Relaxed surfaces of CaSc2O4 (Pnma)

Miller indices refer to the conventional cell with roughly a = 9.5 Å, b = 3.1 Å, c = 11.1 Å. A slab's termination, or an adsorbate's site, needn't be the most stable one. Unless it was free, the lattice is the bulk crystal's, which may come from another functional.

A (100) slab (12 Ca, 48 O and 24 Sc atoms), relaxed in r2SCAN with the first 32 atoms held:
84
Lattice="3.1376 0 0 0 11.0948 0 0 0 43.2316" pbc="T T F"
O 2.353 7.455 16.497
Ca 0.784 9.401 16.842
Ca 2.353 3.853 16.95
O 0.784 1.907 17.295
O 0.784 5.281 18.09
Sc 2.353 6.735 18.499
O 2.353 10.256 18.501
Sc 2.353 1.247 18.594
O 0.784 7.944 19.049
O 2.353 3.151 19.463
Sc 0.784 9.848 19.918
O 0.784 0.839 20.011
Sc 0.784 4.36 20.013
O 2.353 5.813 20.422
O 2.353 9.188 21.216
Ca 0.784 7.242 21.562
Ca 2.353 1.694 21.67
O 0.784 3.64 22.015
O 0.784 0.266 22.81
O 2.353 6.387 23.221
Sc 2.353 9.907 23.219
Sc 2.353 4.3 23.314
O 0.784 8.698 23.769
O 2.353 2.396 24.183
Sc 0.784 6.794 24.638
Sc 0.784 1.188 24.733
O 0.784 4.708 24.731
O 2.353 10.829 25.142
O 2.353 7.455 25.936
Ca 0.784 9.401 26.282
Ca 2.353 3.853 26.39
O 0.784 1.907 26.735
Ca 2.353 3.743 7.8
O 0.784 2.106 7.939
O 0.784 5.337 8.485
Sc 2.353 1.208 9.103
O 2.353 10.323 9.079
Sc 2.353 6.722 9.185
O 0.784 7.853 9.637
O 2.353 3.23 10.058
Sc 0.784 9.862 10.279
O 0.784 0.883 10.562
Sc 0.784 4.343 10.673
O 2.353 5.831 10.965
O 2.353 9.181 11.754
Ca 2.353 1.646 12.196
Ca 0.784 7.359 12.15
O 0.784 3.653 12.583
O 0.784 0.278 13.373
Sc 2.353 9.914 13.73
O 2.353 6.382 13.774
Sc 2.353 4.296 13.907
O 0.784 8.694 14.299
O 2.353 2.404 14.756
Sc 0.784 6.805 15.19
Sc 0.784 1.176 15.293
O 0.784 4.714 15.295
O 2.353 10.824 15.695
O 0.784 5.276 27.537
Sc 2.353 6.724 27.938
O 2.353 10.261 27.937
Sc 2.353 1.258 28.042
O 0.784 7.951 28.475
O 2.353 3.147 28.933
Sc 0.784 9.844 29.324
O 0.784 0.835 29.458
Sc 0.784 4.367 29.502
O 2.353 5.825 29.858
O 2.353 9.201 30.649
Ca 0.784 7.194 31.036
Ca 2.353 1.811 31.081
O 0.784 3.634 31.478
O 0.784 0.283 32.266
Sc 2.353 9.89 32.558
O 2.353 6.431 32.669
Sc 2.353 4.314 32.953
O 0.784 8.778 33.174
O 2.353 2.306 33.595
Sc 0.784 1.175 34.046
Sc 0.784 6.756 34.129
O 0.784 4.775 34.152
O 2.353 10.884 34.747
O 2.353 7.653 35.293
Ca 0.784 9.291 35.431
